Relaxed structures from a DFT study of AlH(CH3) adsorbed on Al-terminated RuAl(100) precovered with 22.3 Ru per nm²

They can include metastable forms and reference structures, such as a clean host or a free molecule. Learned potentials proposed many of the starting structures, and made any amorphous part.

A slab (Al49CH4Ru60, net moment 7.6 μB), relaxed in rev-vdW-DF2 with the first 48 atoms held:
114
Lattice="10.7907 0 0 -4.1503 9.9606 0 0 0 30" pbc="T T F"
Al 0 0 6
Al 4.15 0.83 6
Al 8.3 1.66 6
Al 1.66 2.49 6
Al 5.81 3.32 6
Al -0.83 4.15 6
Al 3.32 4.98 6
Al 7.471 5.81 6
Al 0.83 6.64 6
Al 4.98 7.471 6
Al -1.66 8.3 6
Al 2.49 9.131 6
Ru 2.075 0.415 7.496
Ru 6.225 1.245 7.496
Ru -0.415 2.075 7.496
Ru 3.735 2.905 7.496
Ru 7.886 3.735 7.496
Ru 1.245 4.565 7.496
Ru 5.395 5.395 7.496
Ru -1.245 6.225 7.496
Ru 2.905 7.056 7.496
Ru 7.055 7.886 7.496
Ru 0.415 8.716 7.496
Ru 4.565 9.546 7.496
Al 0 0 8.993
Al 4.15 0.83 8.993
Al 8.3 1.66 8.993
Al 1.66 2.49 8.993
Al 5.81 3.32 8.993
Al -0.83 4.15 8.993
Al 3.32 4.98 8.993
Al 7.471 5.81 8.993
Al 0.83 6.64 8.993
Al 4.98 7.471 8.993
Al -1.66 8.3 8.993
Al 2.49 9.131 8.993
Ru 2.075 0.415 10.489
Ru 6.225 1.245 10.489
Ru -0.415 2.075 10.489
Ru 3.735 2.905 10.489
Ru 7.886 3.735 10.489
Ru 1.245 4.565 10.489
Ru 5.395 5.395 10.489
Ru -1.245 6.225 10.489
Ru 2.905 7.056 10.489
Ru 7.055 7.886 10.489
Ru 0.415 8.716 10.489
Ru 4.565 9.546 10.489
Al 0.004 0.001 11.972
Al 4.144 0.83 11.97
Al 8.307 1.659 11.971
Al 1.659 2.488 11.97
Al 5.807 3.326 11.971
Al -0.828 4.146 11.971
Al 3.32 4.984 11.972
Al 7.466 5.811 11.971
Al 0.835 6.64 11.973
Al 4.979 7.468 11.97
Al -1.663 8.304 11.973
Al 2.493 9.125 11.97
Ru 2.071 0.42 13.5
Ru 6.223 1.242 13.465
Ru -0.402 2.069 13.49
Ru 3.722 2.91 13.484
Ru 7.885 3.735 13.478
Ru 1.252 4.561 13.49
Ru 5.385 5.405 13.49
Ru -1.246 6.225 13.474
Ru 2.912 7.054 13.5
Ru 7.049 7.89 13.49
Ru 0.415 8.716 13.479
Ru 4.574 9.536 13.484
Al 4.156 0.84 14.89
Al 8.309 1.635 14.871
Al 1.667 2.497 14.94
Al 5.784 3.318 14.871
Al -0.814 4.151 14.89
Al 3.311 4.976 14.931
Al 7.465 5.825 14.89
Al 0.826 6.637 14.891
Al 4.984 7.479 14.94
Al -1.662 8.296 14.891
Al 2.497 9.139 14.89
Al 6.64 9.95 14.931
Ru 7.862 3.7 16.419
Ru 6.235 1.259 16.498
Ru -1.244 6.227 16.524
Ru 0.419 8.721 16.517
Ru 2.12 0.392 16.562
Ru -0.451 2.075 16.551
Ru 3.793 2.904 16.59
Ru 1.206 4.591 16.585
Ru 5.409 5.362 16.551
Ru 2.867 7.088 16.562
Ru 7.095 7.859 16.585
Ru 4.542 9.598 16.59
Ru 0.031 -0.001 18.001
Ru 4.189 0.802 18.027
Ru 1.664 2.476 17.985
Ru -0.966 4.129 18.005
Ru 3.308 5.009 18.001
Ru 7.503 5.677 18.005
Ru 0.8 6.687 18.037
Ru 4.966 7.468 17.985
Ru -1.606 8.291 18.037
Ru 2.449 9.156 18.027
Ru 8.238 1.777 18.081
Ru 5.942 3.308 18.081
H 6.943 2.32 19.297
Al 8.005 3.915 19.827
C 7.969 3.866 21.788
H 8.542 3.006 22.167
H 6.936 3.779 22.155
H 8.408 4.783 22.21

A slab (Al49CH4Ru60, net moment 7.9 μB), relaxed in rev-vdW-DF2 with the first 48 atoms held:
114
Lattice="10.7907 0 0 -4.1503 9.9606 0 0 0 30" pbc="T T F"
Al 0 0 6
Al 4.15 0.83 6
Al 8.3 1.66 6
Al 1.66 2.49 6
Al 5.81 3.32 6
Al -0.83 4.15 6
Al 3.32 4.98 6
Al 7.471 5.81 6
Al 0.83 6.64 6
Al 4.98 7.471 6
Al -1.66 8.3 6
Al 2.49 9.131 6
Ru 2.075 0.415 7.496
Ru 6.225 1.245 7.496
Ru -0.415 2.075 7.496
Ru 3.735 2.905 7.496
Ru 7.886 3.735 7.496
Ru 1.245 4.565 7.496
Ru 5.395 5.395 7.496
Ru -1.245 6.225 7.496
Ru 2.905 7.056 7.496
Ru 7.055 7.886 7.496
Ru 0.415 8.716 7.496
Ru 4.565 9.546 7.496
Al 0 0 8.993
Al 4.15 0.83 8.993
Al 8.3 1.66 8.993
Al 1.66 2.49 8.993
Al 5.81 3.32 8.993
Al -0.83 4.15 8.993
Al 3.32 4.98 8.993
Al 7.471 5.81 8.993
Al 0.83 6.64 8.993
Al 4.98 7.471 8.993
Al -1.66 8.3 8.993
Al 2.49 9.131 8.993
Ru 2.075 0.415 10.489
Ru 6.225 1.245 10.489
Ru -0.415 2.075 10.489
Ru 3.735 2.905 10.489
Ru 7.886 3.735 10.489
Ru 1.245 4.565 10.489
Ru 5.395 5.395 10.489
Ru -1.245 6.225 10.489
Ru 2.905 7.056 10.489
Ru 7.055 7.886 10.489
Ru 0.415 8.716 10.489
Ru 4.565 9.546 10.489
Al 4.155 0.829 11.971
Al 8.299 1.659 11.971
Al 1.66 2.493 11.97
Al 5.811 3.318 11.972
Al -0.831 4.153 11.97
Al 3.318 4.981 11.972
Al 7.473 5.811 11.972
Al 0.829 6.639 11.97
Al 4.98 7.473 11.972
Al -1.658 8.296 11.972
Al 2.491 9.133 11.971
Al 6.637 9.959 11.971
Ru 2.075 0.411 13.473
Ru 6.233 1.24 13.49
Ru -0.422 2.079 13.48
Ru 3.736 2.904 13.48
Ru 7.889 3.735 13.485
Ru 1.234 4.571 13.485
Ru 5.397 5.397 13.479
Ru -1.243 6.223 13.495
Ru 2.901 7.062 13.485
Ru 7.057 7.884 13.486
Ru 0.421 8.708 13.486
Ru 4.561 9.548 13.493
Al 0.002 0.005 14.888
Al 4.155 0.807 14.886
Al 8.308 1.666 14.922
Al 1.643 2.487 14.878
Al 5.828 3.324 14.891
Al -0.844 4.147 14.922
Al 3.312 5 14.882
Al 7.471 5.806 14.906
Al 0.831 6.645 14.925
Al 4.978 7.468 14.9
Al -1.654 8.303 14.902
Al 2.492 9.124 14.927
Ru 3.74 2.905 16.428
Ru 2.075 0.427 16.522
Ru 6.212 1.262 16.547
Ru 1.25 4.546 16.535
Ru 5.385 5.384 16.535
Ru 7.056 7.9 16.534
Ru -0.39 2.066 16.558
Ru 7.861 3.74 16.588
Ru -1.256 6.232 16.568
Ru 2.921 7.039 16.574
Ru 0.408 8.724 16.579
Ru 4.604 9.538 16.56
Ru 4.12 0.928 18.008
Ru 8.308 1.641 18.011
Ru 5.679 3.305 18.04
Ru -0.823 4.149 18.02
Ru 3.34 4.878 18.011
Ru 7.444 5.847 18.021
Ru 0.826 6.625 18.019
Ru 5.014 7.458 18.028
Ru -1.688 8.317 18.029
Ru 2.518 9.141 18.006
Ru -4.117 9.954 18.039
Ru 1.718 2.491 18.058
H 1.678 2.478 19.695
Al 3.69 2.884 19.761
C 3.772 2.922 21.724
H 3.465 1.953 22.146
H 4.794 3.14 22.068
H 3.103 3.698 22.125

A slab (Al49CH4Ru60, net moment 7.2 μB), relaxed in rev-vdW-DF2 with the first 48 atoms held:
114
Lattice="10.7907 0 0 -4.1503 9.9606 0 0 0 30" pbc="T T F"
Al 0 0 6
Al 4.15 0.83 6
Al 8.3 1.66 6
Al 1.66 2.49 6
Al 5.81 3.32 6
Al -0.83 4.15 6
Al 3.32 4.98 6
Al 7.471 5.81 6
Al 0.83 6.64 6
Al 4.98 7.471 6
Al -1.66 8.3 6
Al 2.49 9.131 6
Ru 2.075 0.415 7.496
Ru 6.225 1.245 7.496
Ru -0.415 2.075 7.496
Ru 3.735 2.905 7.496
Ru 7.886 3.735 7.496
Ru 1.245 4.565 7.496
Ru 5.395 5.395 7.496
Ru -1.245 6.225 7.496
Ru 2.905 7.056 7.496
Ru 7.055 7.886 7.496
Ru 0.415 8.716 7.496
Ru 4.565 9.546 7.496
Al 0 0 8.993
Al 4.15 0.83 8.993
Al 8.3 1.66 8.993
Al 1.66 2.49 8.993
Al 5.81 3.32 8.993
Al -0.83 4.15 8.993
Al 3.32 4.98 8.993
Al 7.471 5.81 8.993
Al 0.83 6.64 8.993
Al 4.98 7.471 8.993
Al -1.66 8.3 8.993
Al 2.49 9.131 8.993
Ru 2.075 0.415 10.489
Ru 6.225 1.245 10.489
Ru -0.415 2.075 10.489
Ru 3.735 2.905 10.489
Ru 7.886 3.735 10.489
Ru 1.245 4.565 10.489
Ru 5.395 5.395 10.489
Ru -1.245 6.225 10.489
Ru 2.905 7.056 10.489
Ru 7.055 7.886 10.489
Ru 0.415 8.716 10.489
Ru 4.565 9.546 10.489
Al 0.001 0.002 11.972
Al 4.147 0.831 11.969
Al 8.303 1.662 11.971
Al 1.658 2.49 11.972
Al 5.808 3.323 11.97
Al -0.83 4.147 11.972
Al 3.321 4.981 11.973
Al 7.469 5.81 11.97
Al 0.833 6.639 11.971
Al 4.98 7.469 11.971
Al -1.661 8.303 11.97
Al 2.492 9.128 11.97
Ru 2.075 0.418 13.491
Ru 6.222 1.247 13.476
Ru -0.412 2.075 13.494
Ru 3.731 2.903 13.486
Ru 7.883 3.738 13.487
Ru 1.245 4.562 13.488
Ru 5.399 5.396 13.489
Ru -1.244 6.225 13.478
Ru 2.907 7.054 13.485
Ru 7.058 7.885 13.484
Ru 0.413 8.718 13.477
Ru 4.569 9.546 13.482
Al 4.151 0.827 14.901
Al 8.293 1.658 14.891
Al 1.66 2.496 14.919
Al 5.804 3.316 14.899
Al -0.832 4.154 14.904
Al 3.323 4.967 14.908
Al 7.484 5.814 14.906
Al 0.822 6.643 14.894
Al 4.992 7.474 14.904
Al -1.659 8.301 14.9
Al 2.485 9.141 14.892
Al -4.148 9.954 14.908
Ru 6.216 1.257 16.534
Ru -0.44 2.065 16.548
Ru 7.876 3.718 16.546
Ru 5.408 5.402 16.544
Ru 2.906 7.055 16.467
Ru 0.417 8.704 16.542
Ru 4.556 9.546 16.536
Ru 2.087 0.408 16.559
Ru 3.746 2.879 16.56
Ru 1.238 4.604 16.559
Ru -1.232 6.24 16.55
Ru 7.075 7.879 16.558
Ru 0.001 0.005 18.016
Ru 4.16 0.812 18.04
Ru 8.286 1.655 18.026
Ru 1.636 2.488 18.002
Ru 5.822 3.323 18.032
Ru -0.845 4.142 18
Ru 3.325 5.018 17.998
Ru 7.492 5.787 18.021
Ru 4.952 7.476 18.021
Ru -1.655 8.308 18.037
Ru 0.836 6.664 18.108
Ru 2.485 9.143 18.051
Al 2.919 7.075 19.441
H 2.471 9.139 19.7
C 0.839 6.68 20.287
H 0.103 7.458 20.536
H 0.479 5.68 20.565
H 1.67 6.865 21.033
